Relaxed structures from a DFT study of the Al vacancy on Al-terminated D513 Ni2Al3(10-10)

They can include metastable forms and reference structures, such as a clean host or a free molecule. Learned potentials proposed many of the starting structures, and made any amorphous part.

A slab (Al63Ni40), relaxed in r2SCAN with the first 40 atoms held:
103
Lattice="8.012 -9.7328 0 8.012 9.7328 0 0 0 23" pbc="T T F"
Ni 6.009 -5.578 6.5
Ni 10.015 -5.578 6.5
Al 6.009 -3.155 6.5
Al 10.015 -3.155 6.5
Ni 2.003 -0.711 6.5
Ni 6.009 -0.711 6.5
Ni 10.015 -0.711 6.5
Ni 14.021 -0.711 6.5
Al 2.003 1.711 6.5
Al 6.009 1.711 6.5
Al 10.015 1.711 6.5
Al 14.021 1.711 6.5
Ni 6.009 4.155 6.5
Ni 10.015 4.155 6.5
Al 6.009 6.578 6.5
Al 10.015 6.578 6.5
Al 4.006 -4.866 7.656
Al 8.012 -4.866 7.656
Al 0 0 7.656
Al 4.006 0 7.656
Al 8.012 0 7.656
Al 12.018 0 7.656
Al 4.006 4.866 7.656
Al 8.012 4.866 7.656
Al 6.009 -6.578 8.813
Al 10.015 -6.578 8.813
Ni 6.009 -4.155 8.813
Ni 10.015 -4.155 8.813
Al 2.003 -1.711 8.813
Al 6.009 -1.711 8.813
Al 10.015 -1.711 8.813
Al 14.021 -1.711 8.813
Ni 2.003 0.711 8.813
Ni 6.009 0.711 8.813
Ni 10.015 0.711 8.813
Ni 14.021 0.711 8.813
Al 6.009 3.155 8.813
Al 10.015 3.155 8.813
Ni 6.009 5.577 8.813
Ni 10.015 5.577 8.813
Ni 8.012 -5.582 9.948
Al 4.004 -3.165 9.949
Al 8.012 -3.165 9.949
Al 12.02 -3.165 9.949
Ni 4.009 -0.716 9.949
Ni 8.012 -0.717 9.942
Ni 12.015 -0.715 9.949
Al 4.005 1.702 9.943
Al 8.012 1.701 9.944
Al 12.02 1.702 9.944
Ni 4.004 4.15 9.947
Ni 8.012 4.153 9.946
Ni 12.02 4.15 9.947
Al 8.012 -8.037 9.969
Al 8.012 6.58 9.996
Ni 8.012 9.014 9.957
Al 6.012 -4.862 11.131
Al 10.012 -4.862 11.131
Al 1.999 0.009 11.121
Al 6.011 0.006 11.13
Al 10.013 0.006 11.13
Al 14.025 0.009 11.12
Al 6.008 4.869 11.134
Al 10.016 4.868 11.134
Al 8.012 -6.591 12.223
Al 3.991 -1.715 12.219
Al 8.012 -1.717 12.211
Al 12.033 -1.715 12.219
Al 3.997 3.144 12.215
Al 8.012 3.14 12.206
Al 12.027 3.144 12.215
Ni 8.012 -9.012 12.32
Ni 4.014 -4.149 12.284
Ni 8.012 -4.14 12.289
Ni 12.01 -4.149 12.284
Ni 4.017 0.737 12.274
Ni 8.012 0.723 12.287
Ni 12.007 0.737 12.275
Ni 8.012 5.581 12.308
Al 8.012 8.038 12.349
Ni 6.011 -5.546 13.449
Ni 10.012 -5.546 13.449
Al 6.006 -3.112 13.411
Al 10.017 -3.112 13.411
Ni 1.981 -0.699 13.375
Ni 5.997 -0.681 13.443
Ni 10.026 -0.681 13.443
Ni 14.042 -0.699 13.374
Al 1.98 1.735 13.422
Al 6.011 1.744 13.419
Al 10.013 1.744 13.419
Al 14.044 1.735 13.421
Al 5.986 6.6 13.404
Al 10.037 6.6 13.403
Ni 6.007 4.173 13.453
Ni 10.017 4.172 13.453
Al 8.012 -5.15 14.508
Al 3.961 -0.294 14.492
Al 8.012 -0.318 14.511
Al 12.063 -0.295 14.492
Al 8.012 4.528 14.512
Al 4.003 4.563 14.504
Al 12.021 4.563 14.505

A slab (Al63Ni40), relaxed in r2SCAN with the first 40 atoms held:
103
Lattice="8.012 -9.7328 0 8.012 9.7328 0 0 0 23" pbc="T T F"
Ni 6.009 -5.578 6.5
Ni 10.015 -5.578 6.5
Al 6.009 -3.155 6.5
Al 10.015 -3.155 6.5
Ni 2.003 -0.711 6.5
Ni 6.009 -0.711 6.5
Ni 10.015 -0.711 6.5
Ni 14.021 -0.711 6.5
Al 2.003 1.711 6.5
Al 6.009 1.711 6.5
Al 10.015 1.711 6.5
Al 14.021 1.711 6.5
Ni 6.009 4.155 6.5
Ni 10.015 4.155 6.5
Al 6.009 6.578 6.5
Al 10.015 6.578 6.5
Al 4.006 -4.866 7.656
Al 8.012 -4.866 7.656
Al 0 0 7.656
Al 4.006 0 7.656
Al 8.012 0 7.656
Al 12.018 0 7.656
Al 4.006 4.866 7.656
Al 8.012 4.866 7.656
Al 6.009 -6.578 8.813
Al 10.015 -6.578 8.813
Ni 6.009 -4.155 8.813
Ni 10.015 -4.155 8.813
Al 2.003 -1.711 8.813
Al 6.009 -1.711 8.813
Al 10.015 -1.711 8.813
Al 14.021 -1.711 8.813
Ni 2.003 0.711 8.813
Ni 6.009 0.711 8.813
Ni 10.015 0.711 8.813
Ni 14.021 0.711 8.813
Al 6.009 3.155 8.813
Al 10.015 3.155 8.813
Ni 6.009 5.577 8.813
Ni 10.015 5.577 8.813
Al 4.009 -3.171 9.942
Al 8.005 -3.165 9.943
Al 12.025 -3.164 9.943
Ni 4.003 -0.715 9.941
Ni 8.015 -0.715 9.943
Ni 12.015 -0.715 9.943
Al 8.01 1.701 9.947
Al 12.02 1.701 9.947
Ni 8.008 4.15 9.946
Ni 12.022 4.15 9.946
Al 8.009 6.562 9.942
Ni 8.015 9.018 9.941
Al 8.001 -8.022 9.966
Ni 8.022 -5.582 9.959
Al 4.017 1.711 9.966
Ni 3.996 4.151 9.959
Al 6.022 -4.895 11.139
Al 10.015 -4.822 11.133
Al 6.016 -0.006 11.122
Al 10.015 0.015 11.13
Al 14.014 -0.006 11.122
Al 5.996 4.838 11.139
Al 10.015 4.866 11.127
Al 2.003 0.12 11.162
Al 3.994 -1.733 12.192
Al 8.005 -1.708 12.205
Al 12.025 -1.708 12.205
Al 8.007 3.145 12.213
Al 12.023 3.145 12.213
Al 8.024 8 12.192
Ni 7.967 -9.037 12.262
Al 8.174 -6.629 12.285
Ni 4.004 -4.152 12.283
Ni 8.002 -4.127 12.279
Ni 12.028 -4.127 12.279
Ni 4.051 0.696 12.262
Ni 8.007 0.732 12.287
Ni 12.024 0.732 12.287
Al 3.844 3.104 12.286
Ni 8.014 5.581 12.283
Al 6.003 -3.119 13.404
Al 10.015 -3.044 13.43
Ni 2.003 -0.769 13.365
Ni 6.001 -0.69 13.444
Ni 10.015 -0.652 13.448
Ni 14.029 -0.69 13.444
Al 5.975 1.76 13.378
Al 10.015 1.756 13.419
Al 14.055 1.76 13.378
Ni 10.015 4.172 13.447
Al 6.015 6.614 13.404
Al 10.015 6.593 13.41
Ni 6.014 -5.547 13.454
Ni 10.015 -5.362 13.455
Ni 6.004 4.186 13.453
Al 8.003 -5.113 14.513
Al 3.953 -0.284 14.465
Al 8.001 -0.296 14.506
Al 12.029 -0.297 14.506
Al 4.015 4.621 14.513
Al 8.006 4.553 14.506
Al 12.024 4.553 14.506
Al 8.065 9.449 14.466

A slab (Al63Ni40), relaxed in r2SCAN with the first 40 atoms held:
103
Lattice="8.012 -9.7328 0 8.012 9.7328 0 0 0 23" pbc="T T F"
Ni 6.009 -5.578 6.5
Ni 10.015 -5.578 6.5
Al 6.009 -3.155 6.5
Al 10.015 -3.155 6.5
Ni 2.003 -0.711 6.5
Ni 6.009 -0.711 6.5
Ni 10.015 -0.711 6.5
Ni 14.021 -0.711 6.5
Al 2.003 1.711 6.5
Al 6.009 1.711 6.5
Al 10.015 1.711 6.5
Al 14.021 1.711 6.5
Ni 6.009 4.155 6.5
Ni 10.015 4.155 6.5
Al 6.009 6.578 6.5
Al 10.015 6.578 6.5
Al 4.006 -4.866 7.656
Al 8.012 -4.866 7.656
Al 0 0 7.656
Al 4.006 0 7.656
Al 8.012 0 7.656
Al 12.018 0 7.656
Al 4.006 4.866 7.656
Al 8.012 4.866 7.656
Al 6.009 -6.578 8.813
Al 10.015 -6.578 8.813
Ni 6.009 -4.155 8.813
Ni 10.015 -4.155 8.813
Al 2.003 -1.711 8.813
Al 6.009 -1.711 8.813
Al 10.015 -1.711 8.813
Al 14.021 -1.711 8.813
Ni 2.003 0.711 8.813
Ni 6.009 0.711 8.813
Ni 10.015 0.711 8.813
Ni 14.021 0.711 8.813
Al 6.009 3.155 8.813
Al 10.015 3.155 8.813
Ni 6.009 5.577 8.813
Ni 10.015 5.577 8.813
Al 8.012 -8.031 9.948
Ni 8.012 -5.583 9.942
Al 4.005 -3.164 9.943
Al 8.012 -3.166 9.944
Al 12.019 -3.164 9.943
Ni 4.004 -0.716 9.947
Ni 8.012 -0.713 9.946
Ni 12.02 -0.716 9.947
Al 4.008 1.701 9.949
Al 12.016 1.701 9.949
Ni 4.003 4.151 9.949
Ni 12.021 4.151 9.949
Ni 8.012 9.017 9.948
Al 8.012 1.714 9.996
Ni 8.012 4.148 9.957
Al 8.012 6.562 9.969
Al 6.011 -4.861 11.129
Al 10.013 -4.861 11.129
Al 2 0.004 11.131
Al 6.008 0.002 11.133
Al 10.016 0.002 11.134
Al 14.024 0.004 11.131
Al 6.013 4.875 11.121
Al 10.011 4.875 11.121
Al 8.012 -6.583 12.211
Al 3.997 -1.722 12.215
Al 8.012 -1.726 12.206
Al 12.027 -1.722 12.215
Al 4.021 3.151 12.219
Al 12.003 3.151 12.219
Al 8.012 8.008 12.223
Ni 8.012 -9.007 12.289
Ni 4.017 -4.13 12.274
Ni 8.012 -4.144 12.287
Ni 12.007 -4.129 12.274
Ni 3.998 0.718 12.284
Ni 8.012 0.715 12.308
Ni 12.026 0.718 12.284
Al 8.012 3.172 12.349
Ni 8.012 5.587 12.32
Ni 5.997 -5.548 13.443
Ni 10.027 -5.547 13.443
Al 6.011 -3.123 13.419
Al 10.013 -3.123 13.419
Ni 2.001 -0.68 13.448
Ni 14.024 -0.68 13.449
Al 5.987 1.733 13.403
Al 10.037 1.733 13.403
Al 2.006 1.755 13.411
Al 14.018 1.755 13.411
Ni 6.031 4.167 13.374
Ni 9.993 4.167 13.374
Al 6.032 6.601 13.422
Al 9.992 6.601 13.422
Ni 6.007 -0.694 13.452
Ni 10.016 -0.694 13.453
Al 8.012 -5.185 14.511
Al 4.003 -0.303 14.504
Al 8.011 -0.339 14.512
Al 12.021 -0.303 14.504
Al 4.051 4.573 14.491
Al 11.973 4.572 14.491
Al 8.012 9.45 14.508
